Relaxed point defects in SbScS3 (Pnma)

Each is one defect in a periodic cell, named by the atoms that it adds and removes. Nearby atoms may have rearranged, and its site needn't be the most stable one. Unless it was free, the lattice is the bulk crystal's, which may come from another functional.

Mg in place of one Sc atom (MgS36Sb12Sc11, charge -1), relaxed in r2SCAN+rVV10:
60
Lattice="9.3796 -3.7492 0 0 -11.2476 0 0 0 -13.0625" pbc="T T T"
S 1.508 -8.423 -12.809
S 1.524 -4.683 -12.846
S 1.518 -0.951 -12.808
Sc 6.115 -12.169 -12.56
Sc 6.143 -4.69 -12.559
Sc 6.102 -8.46 -12.549
S 4.726 -6.554 -11.558
S 4.739 -2.817 -11.56
S 4.726 -10.322 -11.538
Sb 9.044 -14.061 -11.073
Sb 9.014 -10.303 -11.075
Sb 9.024 -6.564 -11.078
S 7.499 -12.189 -10.314
S 7.471 -8.429 -10.304
S 7.496 -4.685 -10.309
S 2.773 -12.195 -9.304
S 2.775 -8.431 -9.307
S 2.785 -4.685 -9.301
Sb 4.334 -10.315 -8.63
Sb 4.324 -6.566 -8.564
Sb 4.324 -2.808 -8.55
S 0.064 -10.312 -8.046
S 0.067 -6.564 -8.039
S 0.069 -2.811 -8.037
Sc 1.461 -8.447 -7.023
Sc 1.454 -4.688 -7.034
Sc 1.461 -0.927 -7.02
S 6.208 -4.685 -6.775
S 6.198 -12.186 -6.743
S 6.205 -8.431 -6.748
S 3.167 -10.311 -6.309
S 3.163 -6.564 -6.295
S 3.161 -2.817 -6.289
Sc 7.918 -14.051 -6.053
Sc 7.911 -10.321 -6.055
Sc 7.923 -6.562 -6.048
S 9.309 -12.185 -5.043
S 9.313 -8.441 -5.039
S 9.305 -4.683 -5.042
Sb 5.062 -4.688 -4.492
Sb 5.057 -12.183 -4.41
Sb 5.051 -8.44 -4.439
S 6.61 -6.556 -3.763
S 6.617 -2.825 -3.761
S 6.621 -10.307 -3.75
S 1.898 -6.571 -2.784
S 1.898 -2.808 -2.779
S 1.904 -10.313 -2.725
Sb 0.369 -8.453 -1.985
Sb 0.368 -4.69 -2.046
Sb 0.368 -0.92 -1.983
S 4.645 -12.203 -1.517
S 4.64 -8.417 -1.509
S 4.632 -4.688 -1.504
Mg 3.235 -10.313 -0.517
Sc 3.226 -6.583 -0.52
Sc 3.235 -2.795 -0.518
S 7.848 -14.056 -0.244
S 7.822 -10.303 -0.248
S 7.83 -6.57 -0.244

Mg in place of one Sc atom (MgS36Sb12Sc11, charge +1), loosely relaxed in r2SCAN+rVV10:
60
Lattice="9.3796 -3.7492 0 0 -11.2476 0 0 0 -13.0625" pbc="T T T"
S 1.407 -8.308 -12.848
S 1.541 -4.648 -12.822
S 1.441 -0.928 -12.835
Sc 6.137 -8.491 -12.72
Sc 6.145 -4.786 -12.55
Sc 6.473 -12.401 -12.422
S 4.621 -10.71 -12.13
S 4.744 -6.683 -11.602
S 4.847 -2.89 -11.486
Sb 9.135 -14.161 -10.996
Sb 9.06 -10.286 -11.005
Sb 8.944 -6.645 -11.047
S 7.342 -8.527 -10.352
S 7.502 -4.724 -10.288
S 7.599 -12.212 -10.214
S 2.835 -12.17 -9.31
S 2.833 -8.48 -9.315
S 2.783 -4.701 -9.315
Sb 4.337 -6.571 -8.556
Sb 4.338 -2.837 -8.6
Sb 4.354 -10.312 -8.39
S 0.048 -2.844 -8.054
S 0.069 -10.33 -8.031
S 0.047 -6.546 -8.023
Sc 1.449 -8.415 -7.064
Sc 1.452 -0.986 -7.074
Sc 1.472 -4.686 -7.034
S 6.224 -12.165 -6.814
S 6.214 -4.677 -6.756
S 6.196 -8.441 -6.734
S 3.161 -6.572 -6.312
S 3.174 -2.811 -6.301
S 3.145 -10.335 -6.242
Sc 7.934 -14.084 -6.009
Sc 7.921 -10.261 -6
Sc 7.904 -6.569 -6.049
S 9.307 -12.17 -5.055
S 9.33 -4.706 -5.051
S 9.337 -8.408 -5.018
Sb 5.035 -12.177 -4.653
Sb 5.056 -4.688 -4.495
Sb 5.04 -8.411 -4.374
S 6.562 -10.336 -3.74
S 6.619 -6.542 -3.744
S 6.553 -2.772 -3.748
S 1.791 -10.277 -2.822
S 1.912 -6.536 -2.816
S 2.056 -2.715 -2.727
Sb 0.275 -8.346 -2.091
Sb 0.471 -4.605 -2.091
Sb 0.34 -0.949 -2.077
S 4.556 -8.365 -1.581
S 4.61 -4.568 -1.457
S 4.663 -11.774 -0.944
Mg 2.836 -10.062 -0.638
Sc 3.214 -6.522 -0.53
S 7.816 -6.628 -0.267
Sc 3.201 -2.777 -0.329
S 7.938 -14.186 -0.237
S 7.895 -10.348 -0.212
